Relaxed structures from a DFT study of interstitial P in Ta2O5 (C2/c)

They can include metastable forms and reference structures, such as a clean host or a free molecule. Learned potentials proposed many of the starting structures, and made any amorphous part.

A periodic cell (O120PTa48, atomic moments summing to 0.7 μB), relaxed in r2SCAN:
169
Lattice="-12.8228 0 -0.0563 -3.7247 7.3006 -10.7666 -3.7247 -7.3006 -10.7666" pbc="T T T"
O -17.813 -0.353 -20.893
O -7.803 0.455 -20.196
O -10.58 -0.336 -19.538
O -13.095 0.278 -19.017
O -15.974 -0.288 -18.728
O -12.059 -2.038 -18.153
O -18.489 0.332 -18.202
Ta -10.22 -1.184 -17.581
Ta -16.653 1.201 -17.599
O -8.438 -0.491 -17.497
O -14.881 1.931 -17.535
Ta -6.667 -1.223 -17.409
Ta -13.099 1.232 -17.441
O -17.656 -2.112 -16.892
O -11.248 0.36 -16.855
O -17.661 2.766 -16.893
O -7.351 -2.718 -16.294
O -13.761 -0.275 -16.331
O -7.35 2.161 -16.31
O -10.225 -2.15 -16.013
O -16.643 0.251 -16.035
O -10.224 2.726 -16.026
O -12.74 -2.76 -15.472
O -6.334 -0.355 -15.464
O -12.749 2.1 -15.506
Ta -10.899 -3.637 -14.871
O -15.548 -1.964 -14.851
Ta -17.329 -1.264 -14.938
O -9.132 0.504 -14.851
Ta -10.898 1.229 -14.935
O -15.544 2.925 -14.86
Ta -17.322 3.631 -14.946
O -9.13 -4.374 -14.794
Ta -13.793 -1.229 -14.751
Ta -13.773 3.636 -14.757
Ta -7.349 -3.691 -14.729
Ta -7.353 1.199 -14.744
O -11.946 -0.302 -14.178
O -5.518 2.088 -14.162
O -11.919 4.525 -14.177
O -5.507 -2.803 -14.143
O -14.501 0.293 -13.689
O -14.429 -4.588 -13.638
O -7.991 -2.187 -13.609
O -8.012 2.711 -13.626
O -14.434 5.149 -13.65
O -17.31 -5.14 -13.371
O -17.333 -0.278 -13.377
O -10.91 2.178 -13.354
O -17.313 4.614 -13.386
O -10.917 -2.654 -13.329
O -7 -4.534 -12.773
O -13.442 -2.057 -12.805
O -7.014 0.352 -12.791
O -13.443 2.804 -12.827
O -6.987 5.227 -12.787
Ta -11.602 -1.063 -12.279
O -9.747 -0.464 -12.297
Ta -11.568 -6.073 -12.228
Ta -5.167 -3.639 -12.191
O -16.212 -2.931 -12.158
Ta -5.194 1.232 -12.206
O -16.275 1.998 -12.191
Ta -11.574 3.685 -12.244
Ta -5.149 6.13 -12.224
O -9.797 -5.353 -12.124
Ta -14.431 -3.619 -12.066
Ta -8.012 -1.201 -12.057
Ta -14.508 1.274 -12.124
Ta -8.011 3.688 -12.063
O -9.795 4.382 -12.141
Ta -14.426 6.107 -12.079
Ta -8.024 -6.074 -12.05
O -12.723 0.436 -11.62
O -12.625 -4.56 -11.48
O -6.179 -2.093 -11.458
O -6.171 2.802 -11.465
O -12.587 5.223 -11.495
O -15.143 -0.247 -10.978
O -8.645 2.184 -10.95
O -15.102 4.607 -10.968
O -15.116 -5.138 -10.945
O -8.711 -2.678 -10.895
O -8.686 7.033 -10.922
O -11.641 -2.326 -10.759
O -11.593 2.69 -10.698
O -11.575 -7.024 -10.645
O -5.163 -4.607 -10.625
O -5.171 0.274 -10.633
O -5.133 5.171 -10.641
O -14.116 2.088 -10.156
O -7.674 -5.218 -10.095
O -14.097 -2.79 -10.117
O -7.666 -0.327 -10.098
O -7.659 4.541 -10.103
P -10.865 -0.985 -9.863
Ta -12.29 1.174 -9.642
Ta -5.841 -6.104 -9.509
Ta -12.3 -3.788 -9.515
Ta -5.841 -1.223 -9.503
Ta -5.796 3.692 -9.534
O -10.466 5.36 -9.454
Ta -12.241 6.064 -9.543
Ta -15.139 -6.134 -9.396
O -10.474 -4.359 -9.423
O -4.077 -1.949 -9.425
Ta -15.129 -1.224 -9.412
O -4.048 2.936 -9.433
Ta -15.096 3.64 -9.397
Ta -8.69 6.066 -9.351
Ta -8.678 -3.69 -9.345
O -10.358 0.827 -9.279
Ta -8.523 1.312 -9.333
O -13.282 -5.282 -8.798
O -6.832 -2.792 -8.781
O -13.361 -0.34 -8.792
O -6.767 2.122 -8.755
O -13.261 4.519 -8.823
O -2.949 -4.618 -8.222
O -3.001 0.262 -8.221
O -9.226 2.83 -8.242
O -2.953 5.139 -8.228
O -9.252 -2.233 -8.126
O -12.303 -2.738 -7.996
O -12.311 2.131 -8.016
O -5.821 -5.137 -7.941
O -5.84 -0.258 -7.933
O -5.822 4.63 -7.95
O -14.777 2.78 -7.454
O -8.323 -4.549 -7.406
O -14.778 -2.092 -7.447
O -8.315 0.376 -7.386
Ta -12.932 -1.201 -6.875
Ta -12.898 3.626 -6.899
Ta -6.497 -3.62 -6.838
O -11.133 -0.529 -6.818
Ta -6.486 1.247 -6.779
O -11.134 4.357 -6.783
Ta -2.948 -3.637 -6.661
O -4.722 -2.925 -6.743
Ta -2.945 1.233 -6.66
O -4.713 1.956 -6.709
Ta -9.332 -1.171 -6.625
Ta -9.339 3.704 -6.645
O -7.49 -2.076 -6.063
O -13.933 0.339 -6.126
O -7.5 2.793 -6.063
O -10.012 2.167 -5.566
O -10.031 -2.676 -5.539
O -3.621 -0.273 -5.538
O -12.928 -2.173 -5.309
O -12.91 2.693 -5.304
O -6.475 0.276 -5.22
O -2.607 -2.785 -4.708
O -8.997 -0.334 -4.71
O -2.598 2.076 -4.699
Ta -13.573 1.209 -4.184
Ta -7.154 -1.243 -4.129
O -11.796 0.498 -4.094
O -5.385 -1.954 -4.039
Ta -3.612 -1.233 -3.972
Ta -10.026 1.22 -3.986
O -1.777 -0.341 -3.392
O -8.19 2.101 -3.389
O -4.295 0.267 -2.853
O -7.168 -0.279 -2.555
O -9.682 0.347 -2.046
O -12.474 -0.469 -1.412
O -2.455 0.351 -0.701

A periodic cell (O120PTa48, charge +4, atomic moments summing to 0.8 μB), relaxed in r2SCAN:
169
Lattice="-12.8228 0 -0.0563 -3.7247 7.3006 -10.7666 -3.7247 -7.3006 -10.7666" pbc="T T T"
O -17.836 -0.35 -20.957
O -7.768 0.501 -20.183
Ta -18.775 0.988 -20.047
O -10.534 -0.326 -19.543
O -13.059 0.277 -19.045
O -16.044 -0.252 -18.788
O -12.062 -2.081 -18.191
O -18.565 0.422 -18.197
Ta -10.219 -1.222 -17.579
Ta -16.601 1.253 -17.622
O -14.847 1.951 -17.558
O -8.457 -0.493 -17.494
Ta -13.055 1.231 -17.473
Ta -6.717 -1.273 -17.368
O -17.666 -2.084 -16.905
O -11.253 0.337 -16.864
O -17.667 2.791 -16.94
O -13.785 -0.27 -16.381
O -7.326 2.152 -16.378
O -7.4 -2.749 -16.332
O -16.644 0.264 -16.071
O -10.237 -2.161 -15.999
O -10.227 2.699 -16.025
O -12.756 -2.77 -15.508
O -6.339 -0.352 -15.483
O -12.73 2.066 -15.514
Ta -17.304 -1.234 -14.954
Ta -10.929 -3.661 -14.905
Ta -10.891 1.187 -14.92
O -15.53 2.9 -14.878
Ta -17.291 3.613 -14.937
O -9.163 -4.38 -14.819
O -15.542 -1.961 -14.816
Ta -13.779 -1.203 -14.809
O -9.112 0.496 -14.824
Ta -7.338 1.211 -14.769
Ta -13.748 3.607 -14.809
Ta -7.386 -3.683 -14.708
O -5.555 -2.772 -14.212
O -11.921 -0.368 -14.157
O -5.499 2.077 -14.168
O -11.912 4.515 -14.204
O -14.514 -4.617 -13.688
O -14.417 0.29 -13.675
O -7.989 2.715 -13.652
O -14.44 5.126 -13.723
O -8.045 -2.156 -13.633
O -17.296 -5.13 -13.36
O -17.32 -0.281 -13.379
O -17.319 4.604 -13.394
O -10.948 -2.715 -13.313
O -10.902 2.155 -13.35
O -7.049 -4.533 -12.804
O -13.465 -2.083 -12.849
O -7.004 0.346 -12.795
O -13.405 2.802 -12.839
O -6.99 5.224 -12.795
Ta -11.566 -6.147 -12.286
Ta -5.237 -3.621 -12.317
Ta -11.544 3.695 -12.286
Ta -14.28 -3.656 -12.192
Ta -11.57 -1.173 -12.239
Ta -5.146 1.223 -12.208
O -16.207 1.943 -12.19
O -9.773 4.378 -12.163
Ta -5.152 6.12 -12.209
O -9.823 -5.366 -12.123
Ta -8.007 -1.19 -12.07
O -9.811 -0.511 -12.081
Ta -14.415 1.274 -12.114
Ta -7.994 3.658 -12.067
Ta -14.438 6.051 -12.149
Ta -8.046 -6.069 -12.042
O -16.171 -3.059 -11.744
O -12.702 -4.561 -11.476
O -6.198 -2.099 -11.484
O -12.585 0.37 -11.51
O -6.164 2.763 -11.468
O -12.583 5.225 -11.513
O -15.084 -0.245 -10.984
O -8.669 2.151 -10.953
O -15.094 4.591 -10.995
O -8.699 -2.7 -10.945
O -8.637 7.04 -10.914
O -15.279 -4.981 -10.754
O -11.601 -7.036 -10.672
O -11.823 -2.202 -10.681
O -11.547 2.75 -10.675
O -5.08 0.21 -10.642
O -5.17 5.153 -10.643
O -4.815 -4.352 -10.384
O -7.562 -5.154 -10.135
P -16.153 -3.674 -10.079
O -7.622 -0.364 -10.084
O -14.078 2.1 -10.145
O -7.665 4.516 -10.111
O -14.495 -2.873 -10.037
Ta -12.191 1.283 -9.6
Ta -12.204 6.029 -9.568
Ta -5.85 -6.121 -9.507
Ta -12.219 -3.714 -9.516
O -3.963 -2.184 -9.465
Ta -5.87 -1.207 -9.535
O -10.454 0.495 -9.469
Ta -5.82 3.639 -9.527
O -10.446 5.348 -9.454
O -10.47 -4.372 -9.448
Ta -8.665 -3.634 -9.372
Ta -8.685 1.226 -9.362
O -4.048 2.937 -9.434
Ta -15.1 3.644 -9.408
Ta -8.669 6.042 -9.355
Ta -15.017 -0.992 -9.324
O -13.326 -5.214 -8.802
O -6.84 -2.779 -8.79
O -13.258 -0.334 -8.834
O -6.838 2.082 -8.786
O -13.251 4.523 -8.83
O -3.105 -4.338 -8.508
O -9.357 -2.153 -8.29
O -9.352 2.708 -8.258
O -3.089 0.301 -8.221
O -2.918 5.172 -8.24
O -12.29 -2.699 -7.996
O -5.806 -0.284 -7.964
O -12.25 2.166 -7.987
O -5.83 -5.146 -7.938
O -5.836 4.599 -7.949
O -14.767 2.775 -7.457
O -8.332 -4.515 -7.432
O -14.768 -2.046 -7.418
O -8.327 0.338 -7.43
Ta -12.919 3.668 -6.871
Ta -6.5 -3.654 -6.833
Ta -12.914 -1.196 -6.824
O -11.133 -0.499 -6.782
Ta -6.525 1.247 -6.839
O -11.145 4.378 -6.778
O -4.714 -2.921 -6.746
Ta -9.365 -1.206 -6.702
O -4.745 1.96 -6.725
Ta -9.372 3.674 -6.679
Ta -2.943 -3.563 -6.589
Ta -2.982 1.291 -6.6
O -7.513 -2.091 -6.108
O -13.939 0.35 -6.136
O -7.53 2.778 -6.09
O -10.015 -2.728 -5.611
O -10.036 2.16 -5.578
O -3.623 -0.258 -5.535
O -12.907 -2.17 -5.279
O -6.51 0.265 -5.275
O -12.937 2.708 -5.293
O -2.621 -2.779 -4.762
O -9.019 -0.363 -4.76
O -2.623 2.087 -4.707
Ta -7.147 -1.265 -4.203
Ta -13.572 1.201 -4.186
O -5.387 -1.955 -4.073
O -11.819 0.473 -4.112
Ta -3.625 -1.2 -3.951
Ta -10.028 1.147 -4.043
O -1.787 -0.331 -3.39
O -8.245 2.091 -3.399
O -4.315 0.269 -2.852
O -7.178 -0.294 -2.598
O -9.711 0.338 -2.076
O -12.472 -0.494 -1.426
O -2.389 0.432 -0.701

A periodic cell (O50PTa20, charge +3), relaxed in r2SCAN:
71
Lattice="6.4114 -7.3006 0.0282 -7.7548 -2.4335 5.341 -5.068 -7.3006 -5.3974" pbc="T T T"
Ta -0.623 -13.419 -4.322
Ta -3.589 -10.944 -4.058
O -5.28 -6.845 -3.816
Ta -3.538 -6.152 -3.7
O -1.737 -14.907 -3.444
O -1.784 -10.036 -3.409
O 2.156 -11.836 -2.85
O -4.259 -9.465 -2.859
O -0.707 -12.436 -2.673
O -7.19 -10.006 -2.573
O -0.744 -7.526 -2.485
O -3.282 -11.813 -2.088
O 3.117 -9.41 -2.025
O -3.22 -6.957 -1.939
Ta -1.353 -11.025 -1.577
Ta -7.84 -8.488 -1.5
O -6.069 -12.664 -1.395
Ta -4.243 -13.27 -1.338
O 0.349 -10.206 -1.344
Ta -4.33 -8.548 -1.285
O -6.068 -7.787 -1.348
Ta 2.128 -6.061 -1.292
Ta -1.354 -6.029 -1.33
O 0.38 -5.283 -1.329
Ta 2.072 -10.989 -1.193
O -8.889 -11.671 -0.764
O -2.563 -14.296 -0.687
O -2.39 -9.401 -0.669
O 3.881 -7.027 -0.738
O -2.435 -4.506 -0.693
O -5.251 -15.11 -0.311
O -4.946 -10.052 -0.224
O 1.413 -7.543 -0.188
O -4.964 -5.186 -0.188
O 1.408 -2.607 -0.196
O -1.465 -11.954 0.034
O -7.946 -14.098 0.104
O -7.849 -9.409 0.104
O -1.413 -2.132 0.125
O -1.416 -6.984 0.26
O -4.002 -12.582 0.649
O -10.351 -10.029 0.645
O 2.495 -5.181 0.628
O -3.933 -2.764 0.631
O -3.912 -7.676 0.692
Ta -2.074 -8.657 1.084
Ta -8.504 -6.118 1.159
Ta -2.077 -3.64 1.233
O -6.781 -11.651 1.272
Ta -8.534 -10.865 1.264
O -6.734 -6.82 1.296
O -0.308 -4.332 1.305
Ta -5.022 -10.983 1.365
O -0.306 -9.221 1.359
Ta 1.502 -8.462 1.395
Ta -4.955 -6.16 1.402
O -3.118 -10.089 1.969
O -9.501 -7.623 2.004
O -3.081 -5.241 1.958
O -5.636 -9.464 2.469
O 0.784 -7.016 2.543
O -5.6 -4.587 2.51
O -8.422 -5.112 2.75
O -1.933 -7.77 3.16
O -4.537 -6.949 3.308
O -4.622 -2.051 3.322
Ta -2.931 -11.116 3.831
Ta -2.837 -5.856 3.904
O -1.067 -9.989 4.02
Ta -5.587 -3.599 4.045
P -1.517 -8.486 4.521

A periodic cell (O50PTa20, charge +3), relaxed in r2SCAN:
71
Lattice="6.4114 -7.3006 0.0282 -7.7548 -2.4335 5.341 -5.068 -7.3006 -5.3974" pbc="T T T"
Ta -0.822 -13.464 -4.092
O -5.4 -6.79 -4.087
Ta -3.565 -10.914 -4.025
Ta -3.588 -6.35 -3.773
O -1.781 -14.951 -3.382
O -1.795 -10.088 -3.379
O 1.868 -11.828 -2.966
O -4.274 -9.446 -2.882
O -0.786 -12.448 -2.555
O -7.178 -10.019 -2.594
O -1.013 -7.52 -2.543
O -3.262 -11.816 -2.063
O 3.138 -9.471 -2.031
O -3.423 -6.922 -1.956
Ta -7.851 -8.548 -1.472
Ta -4.168 -13.316 -1.354
O -6.052 -12.708 -1.4
Ta -1.397 -10.951 -1.405
O -6.088 -7.836 -1.359
Ta -1.386 -6.041 -1.382
O 0.368 -10.222 -1.307
Ta 2.168 -6.084 -1.285
O 0.373 -5.371 -1.333
Ta -4.355 -8.632 -1.221
Ta 2.118 -10.906 -1.092
O -8.874 -11.824 -0.751
O -2.542 -14.314 -0.725
O -2.48 -9.431 -0.679
O 4.032 -6.885 -0.676
O -2.458 -4.504 -0.69
O -5.043 -10.125 -0.185
O -4.943 -5.213 -0.234
O 1.446 -2.701 -0.211
O 1.502 -7.554 -0.136
O -5.13 -14.643 0.112
O -1.341 -11.967 0.111
O -7.933 -9.447 0.112
O -1.448 -2.12 0.12
O -1.472 -7.03 0.178
O -7.534 -14.045 0.349
O -10.456 -10.073 0.537
O -3.75 -12.456 0.591
O 2.593 -5.152 0.649
O -3.975 -2.79 0.633
O -3.974 -7.714 0.67
P -6.092 -13.594 0.91
Ta -8.62 -10.936 1.216
Ta -8.547 -6.12 1.243
Ta -1.997 -3.624 1.198
O -0.354 -9.263 1.298
Ta -2.139 -8.552 1.252
O -6.763 -6.895 1.27
O -0.276 -4.375 1.329
Ta -4.995 -11.083 1.414
Ta 1.38 -8.531 1.425
Ta -5.037 -6.186 1.351
O -6.909 -11.391 1.614
O -3.154 -10.131 1.972
O -9.655 -7.619 2.008
O -3.072 -5.203 1.972
O -5.631 -4.626 2.405
O -5.553 -9.474 2.509
O 0.751 -7.048 2.535
O -8.484 -5.16 2.803
O -2.132 -7.618 2.865
O -4.592 -6.925 3.326
O -4.635 -2.11 3.288
Ta -2.788 -5.975 3.725
Ta -2.756 -10.907 3.876
O -0.995 -10.226 3.952
Ta -5.64 -3.672 3.968

A periodic cell (O50PTa20, charge +5), relaxed in r2SCAN:
71
Lattice="6.4114 -7.3006 0.0282 -7.7548 -2.4335 5.341 -5.068 -7.3006 -5.3974" pbc="T T T"
Ta -0.821 -13.442 -4.116
O -5.439 -6.777 -4.096
Ta -3.659 -6.109 -3.964
Ta -3.694 -10.989 -3.929
O -1.798 -14.982 -3.398
O -1.752 -10.153 -3.377
O 2.111 -11.887 -2.854
O -4.296 -9.454 -2.795
O -7.07 -10.018 -2.575
O -0.83 -7.62 -2.493
O -0.624 -12.68 -2.226
O -3.232 -11.804 -2.017
O 3.098 -9.392 -2.013
O -3.322 -6.941 -2.027
Ta -7.981 -8.716 -1.554
Ta -1.52 -10.692 -1.5
O 0.3 -10.22 -1.367
Ta -1.477 -6.124 -1.393
O 0.278 -5.332 -1.368
Ta -4.326 -13.319 -1.306
O -6.073 -12.639 -1.336
Ta 2.11 -10.889 -1.304
Ta -4.356 -8.446 -1.252
O -6.188 -7.522 -1.316
Ta 2.014 -6.064 -1.194
O -2.039 -14.134 -0.757
O -8.906 -11.814 -0.718
P -6.815 -6.036 -0.73
O -2.601 -4.577 -0.658
O -2.516 -9.332 -0.643
O 3.935 -6.914 -0.592
O -5.32 -5.362 -0.37
O -5.049 -9.917 -0.167
O 1.385 -7.587 -0.155
O -4.717 -14.834 -0.146
O 1.394 -2.737 -0.126
O -1.28 -12.024 -0.044
O -7.882 -9.436 0.138
O -1.511 -2.164 0.113
O -7.893 -14.28 0.236
O -1.471 -7.002 0.217
O -3.866 -12.444 0.659
O -10.393 -10.106 0.657
O -3.987 -7.6 0.682
O 2.438 -5.221 0.743
O -4.05 -2.849 0.667
O -6.785 -6.636 0.941
Ta -8.532 -10.925 1.215
Ta -2.115 -3.645 1.171
O -6.763 -11.653 1.297
Ta -2.156 -8.469 1.343
O -0.374 -4.407 1.328
Ta -5.031 -10.882 1.421
O -0.407 -9.238 1.359
Ta 1.36 -8.562 1.406
Ta -8.709 -6.072 1.363
Ta -4.872 -6.05 1.575
O -3.162 -10.058 2.028
O -9.538 -7.644 2.021
O -3.181 -5.19 1.984
O -5.668 -9.437 2.548
O -5.715 -4.565 2.505
O 0.798 -7.039 2.571
O -2.178 -7.548 2.931
O -8.483 -5.098 2.855
O -4.715 -6.927 3.332
O -4.657 -2.098 3.37
Ta -2.807 -10.841 3.938
O -1.043 -10.174 4.087
Ta -2.776 -6.05 4.053
Ta -5.731 -3.691 4.155

A periodic cell (O120PTa48, charge +5), relaxed in r2SCAN:
169
Lattice="-12.8228 0 -0.0563 -3.7247 7.3006 -10.7666 -3.7247 -7.3006 -10.7666" pbc="T T T"
O -17.806 -0.317 -20.882
O -7.776 0.635 -20.564
O -10.522 -0.352 -19.511
O -13.037 0.289 -19.049
O -15.994 -0.255 -18.732
O -18.549 0.348 -18.266
O -12.071 -2.065 -18.203
Ta -10.215 -1.244 -17.553
Ta -16.549 1.26 -17.617
O -14.821 1.971 -17.551
O -8.452 -0.491 -17.537
Ta -13.031 1.227 -17.459
Ta -6.712 -1.266 -17.372
O -17.661 -2.082 -16.884
O -11.238 0.34 -16.857
O -17.638 2.768 -16.907
O -13.766 -0.259 -16.372
O -7.371 -2.735 -16.284
O -7.324 2.158 -16.315
O -16.608 0.3 -16.051
O -10.206 -2.166 -15.974
O -10.224 2.717 -16.018
O -12.741 -2.764 -15.499
O -6.321 -0.355 -15.473
O -12.73 2.093 -15.507
Ta -17.29 -1.193 -14.979
Ta -17.277 3.58 -14.995
Ta -10.945 -3.665 -14.887
O -15.535 -1.932 -14.874
Ta -10.881 1.211 -14.922
O -15.517 2.903 -14.88
O -9.153 -4.4 -14.789
Ta -13.773 -1.201 -14.793
O -9.114 0.493 -14.824
Ta -13.737 3.624 -14.756
Ta -7.403 -3.719 -14.712
Ta -7.341 1.207 -14.732
O -5.421 -2.867 -14.157
O -11.921 -0.345 -14.176
O -11.937 4.533 -14.162
O -5.495 2.091 -14.148
O -14.441 -4.588 -13.662
O -14.425 0.274 -13.655
O -7.938 -2.193 -13.572
O -8.011 2.701 -13.612
O -14.458 5.151 -13.629
O -17.342 -0.303 -13.369
O -17.162 4.57 -13.376
O -10.934 -2.708 -13.315
O -10.906 2.162 -13.334
O -17.136 -5.405 -13.064
O -6.931 -4.532 -12.783
O -13.45 -2.093 -12.829
O -7.005 0.338 -12.775
O -13.424 2.79 -12.809
O -6.997 5.199 -12.755
Ta -5.206 -3.439 -12.301
Ta -11.581 -1.145 -12.272
Ta -5.242 5.854 -12.267
Ta -11.607 -6.103 -12.225
O -16.219 -2.931 -12.183
O -9.807 -0.472 -12.153
Ta -5.165 1.227 -12.188
O -16.217 1.933 -12.169
Ta -11.578 3.642 -12.233
Ta -8.059 -6.023 -12.065
O -9.798 -5.361 -12.141
Ta -14.408 -3.591 -12.113
Ta -14.446 1.233 -12.075
O -9.808 4.375 -12.121
Ta -14.391 6.072 -12.058
Ta -8.048 -1.164 -12.029
Ta -8.075 3.58 -11.994
P -4.084 -6.072 -11.49
O -12.702 -4.567 -11.473
O -12.595 0.357 -11.492
O -6.186 2.765 -11.452
O -12.641 5.24 -11.497
O -6.149 -2.096 -11.405
O -15.421 -5.382 -11.178
O -15.094 -0.28 -10.959
O -8.663 -2.699 -10.926
O -8.716 2.115 -10.922
O -15.182 4.658 -10.949
O -8.434 7.065 -10.909
O -4.956 -4.765 -10.822
O -11.613 -2.144 -10.685
O -11.579 -7.027 -10.643
O -5.168 0.273 -10.608
O -11.595 2.72 -10.64
O -5.176 5.104 -10.608
O -7.55 -5.176 -10.115
O -14.15 -2.857 -10.145
O -7.678 -0.361 -10.087
O -14.099 2.103 -10.129
O -7.68 4.495 -10.084
Ta -12.207 -3.611 -9.604
O -10.452 -4.361 -9.481
Ta -12.267 1.208 -9.532
Ta -5.847 3.586 -9.479
O -10.459 5.391 -9.497
Ta -12.261 6.056 -9.528
Ta -5.972 -6.08 -9.392
O -4.066 -1.939 -9.409
Ta -15.115 -1.245 -9.392
Ta -5.824 -1.182 -9.447
O -10.49 0.488 -9.436
O -4.056 2.917 -9.406
Ta -15.118 3.636 -9.39
Ta -8.688 6.032 -9.351
Ta -8.7 -3.588 -9.314
Ta -8.719 1.169 -9.309
Ta -14.976 -6.087 -9.231
O -13.275 -5.214 -8.852
O -6.827 -2.773 -8.755
O -13.273 -0.358 -8.804
O -6.859 2.061 -8.756
O -13.265 4.525 -8.799
O -2.976 -4.578 -8.253
O -9.361 -2.143 -8.234
O -2.945 0.265 -8.201
O -9.363 2.712 -8.248
O -2.958 5.132 -8.206
O -12.247 -2.722 -7.991
O -5.746 -5.119 -7.897
O -5.822 -0.259 -7.873
O -12.273 2.15 -7.943
O -5.85 4.57 -7.916
O -8.291 -4.521 -7.432
O -14.755 -2.098 -7.442
O -8.352 0.351 -7.393
O -14.764 2.787 -7.424
Ta -12.919 -1.23 -6.881
Ta -6.509 -3.569 -6.791
O -11.155 -0.489 -6.766
Ta -6.515 1.259 -6.785
Ta -12.924 3.645 -6.828
O -11.155 4.373 -6.772
O -4.719 -2.895 -6.718
Ta -2.972 1.252 -6.655
O -4.732 1.964 -6.711
Ta -9.379 3.674 -6.675
Ta -2.969 -3.621 -6.639
Ta -9.391 -1.171 -6.629
O -7.52 -2.067 -6.068
O -13.914 0.341 -6.057
O -7.536 2.802 -6.079
O -10.027 -2.698 -5.555
O -10.042 2.166 -5.572
O -3.63 -0.263 -5.543
O -12.916 -2.185 -5.306
O -6.525 0.294 -5.216
O -12.94 2.716 -5.213
O -2.598 -2.784 -4.698
O -9.027 -0.343 -4.723
O -2.596 2.068 -4.643
Ta -13.591 1.13 -4.227
Ta -7.172 -1.226 -4.124
O -11.824 0.478 -4.082
O -5.404 -1.932 -4.041
Ta -3.624 -1.235 -3.998
Ta -10.04 1.214 -3.998
O -1.765 -0.386 -3.398
O -8.214 2.082 -3.395
O -4.242 0.265 -2.82
O -7.18 -0.277 -2.536
O -9.699 0.347 -2.039
O -12.557 -0.243 -1.335
O -1.993 0.432 -0.757

A periodic cell (O50PTa20, charge +5), relaxed in r2SCAN:
71
Lattice="6.4114 -7.3006 0.0282 -7.7548 -2.4335 5.341 -5.068 -7.3006 -5.3974" pbc="T T T"
Ta -0.794 -13.356 -4.12
Ta -3.716 -10.971 -3.982
O -5.433 -6.801 -4.05
Ta -3.678 -6.152 -3.951
O -1.796 -10.033 -3.371
O -1.796 -14.898 -3.327
O -4.308 -9.451 -2.858
O 2.167 -11.886 -2.767
O -0.661 -12.333 -2.553
O -7.181 -9.938 -2.458
O -0.459 -7.681 -2.408
O -3.304 -11.815 -2.02
O 3.09 -9.354 -1.976
O -3.147 -6.952 -2.042
Ta -1.5 -5.797 -1.575
Ta -1.632 -11.028 -1.506
Ta -7.757 -8.406 -1.353
O -6.059 -12.601 -1.332
Ta -4.264 -8.494 -1.284
O -6.013 -7.697 -1.299
Ta 2.213 -5.929 -1.304
O 0.323 -5.388 -1.312
Ta -4.337 -13.419 -1.209
Ta 2.139 -10.9 -1.225
O 0.166 -9.78 -1.221
P -0.022 -8.223 -1.032
O -2.448 -14.201 -0.665
O -8.85 -11.805 -0.726
O -2.491 -9.424 -0.688
O -2.504 -4.46 -0.668
O 3.858 -6.953 -0.638
O 1.285 -7.751 -0.365
O -1.125 -7.408 -0.204
O -5.073 -5.003 -0.192
O 1.419 -2.729 -0.175
O -4.984 -14.89 -0.147
O -4.967 -9.932 -0.141
O -7.894 -14.341 0.052
O -1.395 -11.808 0.161
O -7.856 -9.4 0.206
O -1.453 -2.12 0.204
O -3.792 -7.524 0.625
O -3.943 -12.479 0.668
O -10.368 -10.09 0.656
O 2.402 -5.242 0.701
O -3.954 -2.722 0.695
Ta -8.54 -11.054 1.022
Ta -8.468 -5.977 1.198
O -6.77 -11.688 1.311
Ta -2.177 -8.619 1.29
O -6.722 -6.754 1.316
O -0.394 -4.369 1.331
Ta -5.006 -10.949 1.393
O -0.296 -9.172 1.359
Ta -4.963 -6.023 1.365
Ta -2.138 -3.56 1.367
Ta 1.486 -8.581 1.713
O -3.127 -10.08 2.019
O -9.459 -7.669 1.965
O -3.136 -5.153 1.994
O -5.601 -9.424 2.527
O 0.77 -6.962 2.529
O -5.64 -4.559 2.509
O -2.061 -7.517 2.762
O -8.57 -5.147 2.846
O -4.612 -6.895 3.291
O -4.651 -2.066 3.408
Ta -2.711 -6.061 3.88
Ta -2.824 -10.949 3.984
O -1.059 -10.189 4.022
Ta -5.749 -3.654 4.103
